Relaxed structures from a DFT study of an adatom of C on free-standing monolayer 1T-HfS2

They can include metastable forms and reference structures, such as a clean host or a free molecule. Learned potentials proposed many of the starting structures, and made any amorphous part.

A slab (CHf36S72, charge +2), relaxed in r2SCAN+rVV10:
109
Lattice="21.7999 0 0 -10.8999 18.8793 0 0 0 19" pbc="T T F"
S 19.907 1.083 7.71
S 9.055 13.464 7.746
S 10.842 16.748 7.697
S 16.274 1.091 7.832
S 1.854 1.191 7.818
S -5.438 13.625 7.83
S 12.699 13.595 7.817
S -7.253 16.802 7.787
S 5.463 1.105 7.889
S 9.083 1.078 7.91
S 12.703 1.059 7.907
S 10.864 4.214 7.933
S 14.456 4.238 7.871
S 18.153 4.197 7.89
S -1.79 7.313 7.944
S 12.681 7.35 7.911
S 16.354 7.334 7.898
S -3.619 10.471 7.888
S 0.008 10.476 7.926
S 10.877 10.461 7.908
S 14.523 10.465 7.872
S -1.802 13.633 7.88
S 1.82 13.637 7.904
S 5.452 13.624 7.913
S -3.616 16.803 7.853
S 0.009 16.796 7.893
S 3.637 16.802 7.896
S 7.311 16.842 7.897
S 0.019 4.134 8.024
S 7.26 4.223 7.968
S 3.68 4.257 7.959
S 1.819 7.323 7.991
S 5.452 7.349 7.989
S 9.061 7.344 7.968
S 3.637 10.476 7.956
S 7.254 10.465 7.95
Hf -10.849 18.851 8.876
Hf 9.068 15.45 9.004
Hf 18.051 0.11 9.194
Hf -9.047 15.704 9.193
Hf -5.43 15.728 9.239
Hf 7.279 0 9.313
Hf 10.883 0.007 9.342
Hf 19.935 3.113 9.328
Hf 16.298 3.211 9.265
Hf 1.948 3.265 9.347
Hf 14.515 6.307 9.334
Hf -5.447 9.441 9.317
Hf 12.727 9.414 9.343
Hf 10.951 12.508 9.327
Hf -7.243 12.576 9.253
Hf -3.625 12.585 9.3
Hf -0.007 12.59 9.345
Hf 3.609 12.599 9.345
Hf -1.81 15.731 9.309
Hf 1.812 15.739 9.327
Hf 5.437 15.746 9.307
Hf -7.225 18.87 9.261
Hf 14.479 0.022 9.361
Hf 5.512 3.16 9.412
Hf 9.098 3.156 9.388
Hf 12.697 3.163 9.354
Hf -0.017 6.306 9.431
Hf 7.278 6.303 9.441
Hf 10.891 6.297 9.389
Hf 18.151 6.304 9.356
Hf -1.823 9.442 9.353
Hf 5.439 9.433 9.411
Hf 9.083 9.425 9.407
Hf 1.802 9.453 9.382
Hf 7.207 12.515 9.38
Hf 3.654 6.351 9.453
S -9.189 17.858 10.535
C 20.817 1.4 10.6
S 10.837 14.761 10.599
S 18.024 2.139 10.724
S -5.464 11.56 10.729
S -7.301 14.715 10.667
S -3.661 14.696 10.719
S 7.37 14.74 10.669
S -5.485 17.815 10.711
S 5.512 17.863 10.723
S 3.622 2.049 10.774
S 7.265 2.065 10.813
S 10.895 2.09 10.8
S 14.518 2.118 10.758
S -1.843 5.181 10.795
S 9.095 5.241 10.844
S 12.722 5.252 10.796
S 16.323 5.252 10.762
S -3.649 8.394 10.779
S -0.018 8.399 10.829
S 10.917 8.406 10.816
S 14.536 8.408 10.773
S -1.834 11.55 10.769
S 1.809 11.563 10.799
S 5.439 11.569 10.828
S 9.101 11.571 10.782
S 12.737 11.569 10.753
S -0.005 14.699 10.763
S 3.659 14.716 10.767
S -1.835 17.823 10.76
S 1.813 17.831 10.783
S 1.832 5.247 10.858
S 5.457 5.238 10.863
S 3.623 8.427 10.865
S 7.268 8.411 10.856
S 9.303 18.677 10.942
S 0.435 1.951 11.303

A slab (CHf36S72, charge +2), relaxed in r2SCAN+rVV10:
109
Lattice="21.7999 0 0 -10.8999 18.8793 0 0 0 19" pbc="T T F"
S 1.86 1.122 7.814
S 10.859 16.711 7.816
S 3.73 4.299 7.928
S 9.043 13.504 7.929
S -7.239 16.767 7.91
S 5.493 1.087 7.97
S 9.111 1.065 8.049
S 19.93 1.081 7.958
S 14.534 10.459 8.049
S -5.427 13.605 8.001
S 12.706 13.582 7.97
S -3.594 16.779 8.001
S 12.744 1.048 8.11
S 7.272 4.226 8.065
S 10.879 4.214 8.08
S 14.477 4.229 8.08
S -1.832 7.301 8.135
S 1.792 7.33 8.124
S 16.365 7.321 8.108
S 5.448 7.362 8.104
S 9.066 7.353 8.101
S 12.692 7.353 8.08
S -3.616 10.459 8.086
S -0.009 10.477 8.112
S 3.626 10.495 8.126
S 7.249 10.483 8.104
S 10.877 10.472 8.065
S -1.792 13.623 8.07
S 1.823 13.652 8.113
S 5.449 13.665 8.125
S 0.036 16.783 8.087
S 3.662 16.817 8.137
S 16.395 1.056 8.186
S -0.118 4.093 8.183
S 18.183 4.156 8.184
S 7.296 16.937 8.182
Hf -10.757 18.8 8.964
Hf 2.004 3.296 9.194
Hf 9.048 15.501 9.196
Hf -9.028 15.671 9.332
Hf -7.183 18.863 9.332
Hf -7.235 12.558 9.428
Hf -5.413 15.713 9.384
Hf -3.591 18.867 9.428
Hf 10.918 0 9.514
Hf 5.53 3.15 9.488
Hf 9.107 3.155 9.507
Hf 12.692 3.157 9.534
Hf 16.268 3.193 9.515
Hf 10.889 6.301 9.537
Hf 14.513 6.311 9.534
Hf 3.648 6.373 9.548
Hf -5.44 9.427 9.513
Hf 1.785 9.446 9.539
Hf 5.437 9.449 9.548
Hf 12.722 9.418 9.507
Hf 7.206 12.537 9.547
Hf 10.938 12.518 9.488
Hf -3.613 12.571 9.489
Hf 0.002 12.586 9.544
Hf 3.614 12.613 9.539
Hf -1.792 15.724 9.49
Hf 14.545 0.028 9.597
Hf -0.039 6.25 9.553
Hf 7.274 6.305 9.551
Hf 18.148 6.272 9.596
Hf -1.82 9.418 9.559
Hf 9.078 9.43 9.551
Hf 1.835 15.749 9.561
Hf 5.47 15.792 9.556
Hf 18.241 0.171 9.707
Hf 19.868 3.003 9.702
S -9.174 17.885 10.647
C 20.317 0.842 10.752
S 3.534 2.089 10.758
S -7.293 14.725 10.824
S 10.86 14.776 10.759
S -5.497 17.835 10.824
S 7.24 2.07 10.916
S 1.845 5.117 10.881
S 5.435 5.214 10.94
S -5.468 11.564 10.915
S 9.103 11.568 10.94
S 12.729 11.577 10.915
S -3.665 14.704 10.889
S 7.391 14.725 10.883
S -1.847 17.835 10.916
S 10.867 2.098 10.959
S 14.468 2.13 10.993
S -1.816 5.188 11.028
S 9.073 5.237 10.968
S 12.693 5.26 10.967
S 16.291 5.287 10.992
S -3.65 8.398 10.991
S -0.003 8.355 10.987
S 3.622 8.388 10.996
S 7.26 8.397 10.985
S 10.902 8.406 10.967
S 14.518 8.422 10.958
S -1.831 11.543 10.964
S 1.814 11.54 10.981
S 5.448 11.55 10.997
S -0.012 14.695 10.965
S 3.664 14.706 10.988
S 1.803 17.844 10.993
S 5.5 17.86 11.031
S 17.903 2.254 11.139
S -0.126 1.793 11.183
S 9.282 18.07 11.186

A slab (CHf36S72, charge +2, net moment 2 μB), relaxed in r2SCAN+rVV10:
109
Lattice="21.7999 0 0 -10.8999 18.8793 0 0 0 19" pbc="T T F"
S 10.87 16.649 7.715
S 1.864 1.173 7.846
S 19.926 1.123 7.86
S 9.065 13.478 7.88
S -5.43 13.612 7.936
S 12.711 13.568 7.92
S -7.235 16.785 7.862
S -3.602 16.798 7.942
S 5.482 1.105 7.958
S 9.098 1.082 8.004
S 12.714 1.07 8.017
S 16.288 1.11 7.96
S 10.882 4.22 8.05
S 14.491 4.233 8.015
S 3.685 4.266 8.018
S -1.803 7.324 8.049
S 12.693 7.346 8.044
S 16.352 7.337 8.033
S -3.616 10.469 8.007
S 0.013 10.477 8.037
S 10.883 10.456 8.035
S 14.528 10.457 7.997
S -1.793 13.63 7.986
S 1.832 13.635 8.013
S 5.465 13.623 8.028
S 0.02 16.797 7.994
S 3.645 16.806 8.001
S 7.312 16.848 7.992
S -0.026 4.146 8.099
S 7.269 4.228 8.065
S 18.184 4.199 8.061
S 1.827 7.331 8.089
S 5.453 7.349 8.101
S 9.069 7.347 8.09
S 3.648 10.477 8.071
S 7.263 10.47 8.077
Hf -10.811 18.767 8.874
Hf 9.093 15.487 9.125
Hf 18.051 0.1 9.311
Hf -9.026 15.682 9.27
Hf -5.42 15.727 9.326
Hf -7.219 18.873 9.318
Hf 10.89 0.007 9.442
Hf 16.3 3.214 9.44
Hf 1.947 3.256 9.356
Hf -5.437 9.44 9.445
Hf 10.955 12.514 9.446
Hf -7.231 12.567 9.371
Hf -3.616 12.585 9.411
Hf -1.802 15.731 9.408
Hf 1.82 15.739 9.432
Hf 5.446 15.745 9.41
Hf -3.615 18.877 9.394
Hf 14.485 0.02 9.464
Hf 5.508 3.149 9.494
Hf 19.935 3.114 9.524
Hf 9.099 3.156 9.486
Hf 12.7 3.165 9.477
Hf -3.636 6.306 9.486
Hf -0.017 6.3 9.503
Hf 7.279 6.299 9.549
Hf 10.896 6.298 9.516
Hf 14.522 6.314 9.475
Hf -1.816 9.445 9.473
Hf 5.447 9.438 9.529
Hf 9.088 9.426 9.533
Hf 12.731 9.419 9.473
Hf 1.803 9.452 9.492
Hf 7.224 12.531 9.505
Hf 0.002 12.591 9.453
Hf 3.618 12.598 9.459
Hf 3.654 6.35 9.556
C 20.91 1.041 10.615
S -9.19 17.868 10.583
S 10.866 14.769 10.708
S 3.598 2.051 10.817
S -5.452 11.567 10.85
S -7.288 14.722 10.764
S -3.654 14.705 10.818
S 7.379 14.759 10.784
S -5.488 17.823 10.784
S 5.509 17.861 10.834
S 7.262 2.061 10.898
S 10.895 2.087 10.907
S 14.521 2.106 10.891
S 18.058 2.11 10.873
S -1.834 5.237 10.931
S 1.818 5.192 10.924
S 12.723 5.249 10.925
S 16.332 5.259 10.91
S -3.638 8.407 10.907
S -0.008 8.39 10.93
S 10.92 8.405 10.944
S 14.543 8.412 10.907
S -1.823 11.556 10.883
S 1.816 11.563 10.909
S 5.445 11.57 10.945
S 9.109 11.575 10.908
S 12.746 11.573 10.875
S 0.002 14.703 10.868
S 3.667 14.721 10.874
S -1.833 17.828 10.854
S 1.818 17.833 10.886
S 5.448 5.221 10.955
S 9.092 5.232 10.955
S 3.622 8.411 10.973
S 7.268 8.404 10.973
S 9.275 18.428 10.968
S 0.024 2.272 11.285

A slab (CHf36S72), relaxed in r2SCAN+rVV10:
109
Lattice="21.7999 0 0 -10.8999 18.8793 0 0 0 19" pbc="T T F"
S 5.512 1.071 7.736
S 3.682 4.238 7.739
S 7.225 16.757 7.728
S 1.78 1.028 7.763
S 9.1 1.057 7.803
S 12.708 1.074 7.823
S 16.314 1.092 7.825
S 19.942 1.093 7.823
S 7.316 4.224 7.779
S 10.941 4.224 7.845
S 5.465 7.352 7.804
S 9.129 7.363 7.846
S 3.611 10.464 7.82
S 7.284 10.468 7.824
S 1.776 13.611 7.821
S 5.429 13.599 7.782
S 9.103 13.583 7.827
S 10.917 16.722 7.825
S -3.658 16.76 7.849
S -0.031 16.774 7.819
S 3.593 16.781 7.781
S -0.045 4.176 7.896
S 14.57 4.219 7.913
S -1.832 7.319 7.947
S 1.786 7.33 7.851
S 12.759 7.366 7.927
S -0.038 10.464 7.885
S 10.939 10.509 7.913
S -5.478 13.632 7.946
S -1.856 13.613 7.884
S -7.307 16.751 7.896
S 18.212 4.17 7.966
S 16.38 7.337 7.973
S -3.65 10.478 7.952
S 14.545 10.517 7.974
S 12.717 13.688 7.967
Hf 3.681 0.071 9.103
Hf 1.9 3.145 9.105
Hf 7.288 0.003 9.241
Hf 10.905 0.002 9.247
Hf 5.503 3.178 9.195
Hf 9.111 3.156 9.24
Hf 3.644 6.306 9.243
Hf 7.289 6.313 9.239
Hf 5.453 9.441 9.248
Hf 3.617 12.574 9.237
Hf 7.252 12.582 9.241
Hf 1.798 15.724 9.236
Hf 5.417 15.714 9.193
Hf 9.034 15.72 9.187
Hf 7.233 18.843 9.186
Hf 10.799 18.82 9.249
Hf 3.623 18.869 9.24
Hf 12.731 3.148 9.297
Hf 0.021 6.263 9.347
Hf 10.917 6.303 9.314
Hf 1.81 9.43 9.287
Hf 9.091 9.452 9.298
Hf -0.015 12.577 9.301
Hf -1.828 15.731 9.284
Hf -5.465 15.764 9.346
Hf 16.363 3.13 9.358
Hf 19.997 3.071 9.392
Hf -3.612 6.268 9.418
Hf 14.548 6.292 9.382
Hf -5.448 9.441 9.407
Hf -1.818 9.423 9.372
Hf 12.723 9.452 9.382
Hf -7.277 12.616 9.418
Hf -3.648 12.592 9.371
Hf 10.892 12.605 9.359
Hf 12.657 15.782 9.394
S 3.679 2.123 10.599
S 7.221 14.676 10.647
S 8.921 17.738 10.641
S 5.421 17.795 10.646
S 7.273 2.118 10.657
S 10.892 2.092 10.7
S 14.519 2.056 10.734
S 1.882 5.189 10.677
S 5.471 5.238 10.658
S 9.076 5.24 10.699
S 3.648 8.378 10.696
S 7.258 8.386 10.701
S 1.824 11.533 10.711
S 5.433 11.533 10.68
S 9.04 11.546 10.735
S 0.001 14.693 10.71
S 3.622 14.678 10.659
S -1.821 17.849 10.695
S 1.805 17.818 10.679
S -5.464 17.915 10.675
S 0.252 2.032 10.804
S 18.169 2.011 10.761
S -1.766 5.189 10.812
S 12.704 5.225 10.768
S 16.353 5.211 10.821
S -3.618 8.382 10.836
S 0.032 8.374 10.769
S 10.878 8.389 10.768
S 14.528 8.388 10.828
S -1.804 11.544 10.782
S -5.449 11.555 10.836
S 12.689 11.556 10.822
S -3.631 14.72 10.768
S 10.826 14.729 10.763
S -7.288 14.755 10.813
S -9.012 18.083 10.801
C 0.477 0.275 11.272

A slab (CHf36S72), relaxed in r2SCAN+rVV10:
109
Lattice="21.7999 0 0 -10.8999 18.8793 0 0 0 19" pbc="T T F"
S 9.075 1.046 7.64
S 12.722 1.048 7.641
S 5.452 1.06 7.62
S -0.009 4.197 7.629
S 3.649 4.2 7.621
S 7.269 4.188 7.627
S 10.907 4.19 7.634
S 14.547 4.187 7.649
S -1.822 7.342 7.632
S 1.809 7.346 7.611
S 5.457 7.343 7.606
S 9.093 7.336 7.615
S 12.724 7.338 7.633
S 16.353 7.339 7.638
S -3.639 10.495 7.631
S -0.01 10.495 7.619
S 3.627 10.493 7.605
S 7.27 10.484 7.606
S 10.908 10.49 7.625
S 14.532 10.497 7.636
S -5.46 13.645 7.648
S -1.827 13.643 7.63
S 1.808 13.643 7.62
S 5.444 13.643 7.613
S 9.088 13.621 7.62
S 12.708 13.627 7.617
S -0.007 16.785 7.634
S 3.633 16.788 7.635
S 7.262 16.791 7.633
S 1.787 1.035 7.69
S 16.366 1.045 7.666
S 20.011 1.033 7.715
S 18.176 4.185 7.663
S -7.283 16.792 7.679
S -3.646 16.787 7.65
S 10.898 16.818 7.692
Hf 3.68 0.065 9.014
Hf 1.818 3.159 9.049
Hf 3.625 6.304 9.039
Hf 7.271 6.301 9.047
Hf 1.813 9.443 9.046
Hf 5.445 9.443 9.035
Hf 9.078 9.432 9.046
Hf 3.629 12.589 9.047
Hf 7.254 12.589 9.039
Hf 12.684 15.659 9.013
Hf 10.915 0.002 9.07
Hf 18.199 0.001 9.108
Hf -1.802 3.122 9.103
Hf 9.091 3.148 9.072
Hf 12.726 3.143 9.077
Hf 16.362 3.14 9.102
Hf 5.459 3.178 9.085
Hf -3.621 6.28 9.083
Hf -0.002 6.292 9.068
Hf 10.907 6.289 9.067
Hf 14.541 6.288 9.076
Hf -5.443 9.427 9.067
Hf -1.817 9.439 9.064
Hf 12.72 9.433 9.069
Hf -7.251 12.57 9.092
Hf -3.633 12.589 9.07
Hf -0.001 12.588 9.061
Hf 10.878 12.562 9.083
Hf -5.459 15.738 9.102
Hf -1.818 15.732 9.072
Hf 1.818 15.735 9.067
Hf 5.452 15.737 9.071
Hf 9.075 15.726 9.05
Hf -3.612 18.875 9.096
Hf 3.652 18.876 9.087
Hf -10.878 18.871 9.264
S 3.645 2.098 10.508
S 7.269 2.107 10.51
S 10.9 2.098 10.51
S 14.53 2.095 10.525
S 12.716 5.246 10.51
S -1.809 5.266 10.52
S 1.834 5.268 10.492
S 5.45 5.263 10.496
S 9.08 5.251 10.497
S 16.352 5.251 10.523
S -3.632 8.401 10.508
S 0.005 8.401 10.494
S 3.635 8.399 10.478
S 7.263 8.394 10.483
S 10.893 8.392 10.496
S 14.534 8.392 10.507
S -5.448 11.536 10.514
S -1.817 11.541 10.501
S 1.817 11.538 10.488
S 5.445 11.532 10.479
S 9.068 11.528 10.495
S 12.711 11.531 10.508
S -7.291 14.681 10.51
S -3.635 14.685 10.517
S -0.003 14.683 10.502
S 3.628 14.675 10.496
S 7.257 14.658 10.494
S 10.907 14.672 10.507
S -1.815 17.83 10.517
S 1.81 17.826 10.511
S 5.438 17.814 10.524
S -5.461 17.853 10.511
S 18.169 2.099 10.551
S 0.047 2.223 10.569
S 9.005 17.728 10.572
S -8.992 17.772 10.72
C -10.38 18.57 11.395

A slab (CHf36S72, net moment 2 μB), relaxed in r2SCAN+rVV10:
109
Lattice="21.7999 0 0 -10.8999 18.8793 0 0 0 19" pbc="T T F"
S 1.839 1.066 7.528
S 9.09 13.626 7.529
S 12.733 13.626 7.539
S -7.241 16.789 7.538
S 10.936 16.77 7.457
S 5.465 1.057 7.565
S 9.101 1.055 7.582
S 12.74 1.053 7.596
S 19.927 1.054 7.59
S 0.004 4.197 7.58
S 3.641 4.2 7.578
S 7.28 4.202 7.582
S 10.917 4.197 7.59
S 14.551 4.191 7.597
S 18.173 4.195 7.591
S -1.807 7.342 7.585
S 1.828 7.345 7.584
S 5.461 7.347 7.585
S 9.095 7.345 7.582
S 12.73 7.341 7.583
S 16.363 7.339 7.585
S -3.619 10.487 7.575
S 0.014 10.491 7.582
S 3.647 10.494 7.584
S 7.277 10.497 7.579
S 10.91 10.488 7.567
S 14.547 10.483 7.567
S -5.431 13.635 7.558
S -1.799 13.64 7.575
S 1.831 13.644 7.585
S 5.461 13.648 7.58
S -3.612 16.789 7.566
S 0.019 16.789 7.584
S 3.646 16.793 7.591
S 7.245 16.844 7.592
S 16.422 1.019 7.659
Hf 9.111 15.766 8.9
Hf 10.894 18.855 8.895
Hf 3.636 0 8.984
Hf 7.277 0.005 9.007
Hf 10.916 0.003 9.025
Hf 14.558 0.008 9.032
Hf -1.803 3.145 9.02
Hf 1.82 3.139 9.009
Hf 5.458 3.148 9.008
Hf 16.365 3.138 9.032
Hf 9.094 3.15 9.02
Hf 12.73 3.15 9.035
Hf -3.623 6.292 9.029
Hf 0.01 6.295 9.019
Hf 3.643 6.294 9.02
Hf 7.278 6.298 9.021
Hf 10.912 6.299 9.021
Hf 14.548 6.295 9.026
Hf -5.437 9.442 9.013
Hf -1.804 9.442 9.016
Hf 1.83 9.443 9.019
Hf 5.464 9.447 9.02
Hf 9.096 9.449 9.01
Hf 12.727 9.445 9.008
Hf -7.252 12.588 8.989
Hf -3.619 12.59 9.005
Hf 0.014 12.591 9.016
Hf 3.646 12.594 9.019
Hf 7.284 12.603 9.01
Hf 10.912 12.601 8.985
Hf -9.065 15.734 8.955
Hf -5.434 15.737 8.989
Hf -1.802 15.738 9.013
Hf 1.832 15.742 9.028
Hf 5.467 15.738 9.02
Hf 7.331 18.853 9.189
C 9.23 17.759 10.055
S 0.008 2.039 10.417
S 3.637 2.086 10.436
S 7.272 2.098 10.449
S 1.825 5.233 10.45
S -5.443 11.548 10.439
S -1.808 11.543 10.449
S 9.105 11.557 10.437
S 12.725 11.556 10.43
S -7.267 14.696 10.413
S -3.629 14.69 10.439
S 7.331 14.722 10.419
S 10.9 14.724 10.39
S -9.108 17.828 10.388
S -5.452 17.831 10.429
S 10.907 2.101 10.462
S 14.544 2.103 10.476
S 18.19 2.149 10.505
S -1.8 5.246 10.459
S 5.46 5.243 10.453
S 9.094 5.249 10.457
S 12.727 5.253 10.463
S 16.361 5.253 10.466
S -3.622 8.399 10.455
S 0.012 8.393 10.455
S 3.647 8.394 10.456
S 7.282 8.4 10.454
S 10.912 8.403 10.45
S 14.543 8.402 10.452
S 1.83 11.542 10.455
S 5.473 11.552 10.451
S 0.008 14.688 10.455
S 3.649 14.685 10.459
S -1.812 17.834 10.451
S 1.824 17.834 10.466
S 5.425 17.801 10.505
S 8.644 18.089 11.543

A slab (CHf36S72, charge +1, net moment 1 μB), relaxed in r2SCAN+rVV10:
109
Lattice="21.7999 0 0 -10.8999 18.8793 0 0 0 19" pbc="T T F"
S 19.994 1.023 7.439
S 1.881 1.086 7.404
S 16.271 1.11 7.389
S 0.013 4.199 7.446
S 18.158 4.202 7.448
S -1.816 7.346 7.446
S 0.002 10.489 7.447
S 3.642 10.48 7.45
S 9.096 13.536 7.389
S -5.447 13.635 7.448
S -1.816 13.638 7.448
S 1.817 13.636 7.432
S 5.461 13.624 7.428
S 12.718 13.625 7.449
S -7.257 16.792 7.448
S 3.629 16.797 7.429
S 7.306 16.805 7.432
S 10.883 16.805 7.441
S 5.462 1.059 7.47
S 9.082 1.061 7.473
S 12.7 1.066 7.463
S 3.648 4.201 7.468
S 7.273 4.199 7.487
S 10.895 4.202 7.488
S 14.518 4.211 7.472
S 1.827 7.341 7.456
S 5.461 7.335 7.471
S 9.086 7.335 7.488
S 12.711 7.339 7.48
S 16.343 7.344 7.465
S -3.634 10.489 7.454
S 7.273 10.465 7.462
S 10.905 10.468 7.472
S 14.531 10.482 7.466
S -3.63 16.792 7.459
S -0.004 16.794 7.452
Hf 0.14 0.081 8.748
Hf 18.033 0.094 8.722
Hf 9.097 15.569 8.723
Hf 5.446 15.731 8.84
Hf 7.284 0.002 8.906
Hf 10.889 0.003 8.903
Hf 14.483 0.003 8.894
Hf -1.815 3.163 8.865
Hf 1.842 3.199 8.909
Hf 5.463 3.155 8.924
Hf 9.085 3.152 8.93
Hf 12.706 3.158 8.923
Hf 16.329 3.198 8.91
Hf -3.628 6.307 8.882
Hf -0.003 6.307 8.877
Hf 3.644 6.308 8.904
Hf 7.272 6.292 8.929
Hf 10.898 6.293 8.933
Hf 14.527 6.307 8.914
Hf -5.443 9.444 8.898
Hf -1.814 9.447 8.888
Hf 1.816 9.445 8.884
Hf 5.447 9.429 8.901
Hf 9.087 9.425 8.922
Hf 12.725 9.428 8.914
Hf 7.243 12.542 8.893
Hf 10.934 12.542 8.911
Hf -7.252 12.584 8.884
Hf -3.626 12.585 8.889
Hf 0 12.587 8.88
Hf 3.627 12.587 8.863
Hf -9.069 15.727 8.867
Hf -5.44 15.724 8.88
Hf -1.813 15.73 8.886
Hf 1.814 15.727 8.864
Hf -7.209 18.876 8.911
S 0.001 2.071 10.283
S 3.629 2.097 10.337
S 14.539 2.094 10.333
S 18.167 2.069 10.278
S -1.812 5.233 10.314
S 1.809 5.252 10.338
S 16.362 5.254 10.343
S -3.624 8.391 10.328
S 0.002 8.391 10.322
S 3.628 8.398 10.337
S 14.544 8.397 10.349
S -5.446 11.546 10.329
S -1.809 11.542 10.324
S 1.825 11.547 10.314
S 5.443 11.547 10.326
S 9.082 11.544 10.333
S 12.73 11.543 10.344
S -7.276 14.694 10.316
S -3.632 14.686 10.324
S 0.012 14.686 10.315
S 3.653 14.695 10.293
S 7.296 14.698 10.262
S 10.874 14.699 10.279
S -9.108 17.847 10.285
S -5.448 17.821 10.341
S -1.813 17.823 10.339
S 1.822 17.82 10.328
S 5.479 17.849 10.262
S 8.987 17.773 10.326
S 7.267 2.091 10.356
S 10.902 2.091 10.355
S 5.444 5.249 10.355
S 9.083 5.245 10.369
S 12.723 5.248 10.36
S 7.261 8.396 10.354
S 10.906 8.395 10.36
C 9.921 18.297 11.611

A slab (CHf36S72, charge +1, net moment 1 μB), relaxed in HSE06:
109
Lattice="21.8967 0 0 -10.9484 18.9631 0 0 0 19" pbc="T T F"
S 20.08 1.026 7.431
S 1.888 1.09 7.388
S 5.482 1.061 7.449
S 9.12 1.064 7.445
S 12.756 1.069 7.437
S 16.343 1.115 7.371
S 0.012 4.217 7.431
S 3.66 4.218 7.447
S 14.583 4.23 7.448
S 18.239 4.221 7.432
S -1.824 7.378 7.429
S 1.832 7.372 7.436
S 5.481 7.366 7.444
S 16.417 7.377 7.445
S -3.65 10.536 7.436
S 0 10.535 7.427
S 3.656 10.527 7.426
S 7.303 10.512 7.436
S 10.954 10.514 7.447
S 14.596 10.53 7.445
S 9.136 13.594 7.37
S -5.472 13.695 7.43
S -1.826 13.697 7.428
S 1.824 13.696 7.411
S 5.485 13.687 7.41
S 12.774 13.686 7.433
S -7.292 16.866 7.434
S -3.649 16.864 7.437
S -0.004 16.866 7.427
S 3.648 16.871 7.411
S 7.347 16.884 7.434
S 10.927 16.878 7.434
S 7.301 4.215 7.459
S 10.943 4.219 7.459
S 9.125 7.367 7.458
S 12.768 7.372 7.454
Hf 0.143 0.084 8.733
Hf 18.105 0.105 8.714
Hf 9.141 15.625 8.714
Hf -1.823 3.177 8.847
Hf 3.642 12.643 8.837
Hf -9.11 15.796 8.849
Hf 1.822 15.796 8.838
Hf 5.472 15.801 8.822
Hf 7.316 0.002 8.878
Hf 10.935 0.003 8.871
Hf 14.543 0.002 8.869
Hf 1.85 3.215 8.891
Hf 5.486 3.168 8.897
Hf 9.123 3.166 8.896
Hf 12.76 3.171 8.893
Hf 16.396 3.217 8.886
Hf -3.644 6.336 8.862
Hf -0.003 6.336 8.858
Hf 3.659 6.336 8.877
Hf 7.303 6.318 8.896
Hf 10.945 6.319 8.9
Hf 14.59 6.336 8.886
Hf -5.467 9.486 8.875
Hf -1.822 9.489 8.867
Hf 1.823 9.487 8.859
Hf 5.469 9.469 8.87
Hf 9.126 9.464 8.892
Hf 12.782 9.467 8.886
Hf -7.284 12.64 8.862
Hf -3.642 12.641 8.868
Hf 0 12.642 8.856
Hf 7.273 12.593 8.867
Hf 10.984 12.59 8.886
Hf -5.464 15.793 8.86
Hf -1.822 15.799 8.86
Hf -7.241 18.959 8.893
S 7.325 14.754 10.24
S 5.495 17.931 10.24
S 0.003 2.08 10.262
S 3.647 2.107 10.312
S 7.3 2.101 10.323
S 10.947 2.1 10.319
S 14.598 2.105 10.303
S 18.241 2.085 10.258
S -1.822 5.257 10.291
S 1.819 5.278 10.314
S 5.469 5.273 10.322
S 9.122 5.267 10.331
S 12.776 5.271 10.326
S 16.43 5.279 10.317
S -3.642 8.429 10.303
S 0.003 8.43 10.296
S 3.645 8.434 10.306
S 7.292 8.431 10.318
S 10.952 8.43 10.325
S 14.606 8.433 10.32
S -5.47 11.596 10.303
S -1.817 11.593 10.298
S 1.833 11.598 10.285
S 5.465 11.593 10.296
S 9.121 11.589 10.302
S 12.786 11.589 10.317
S -7.308 14.757 10.293
S -3.647 14.751 10.297
S 0.012 14.752 10.286
S 3.667 14.759 10.266
S 10.925 14.754 10.258
S 9.024 17.846 10.312
S -9.148 17.927 10.264
S -5.469 17.9 10.315
S -1.822 17.903 10.307
S 1.825 17.9 10.297
C 9.92 18.337 11.63
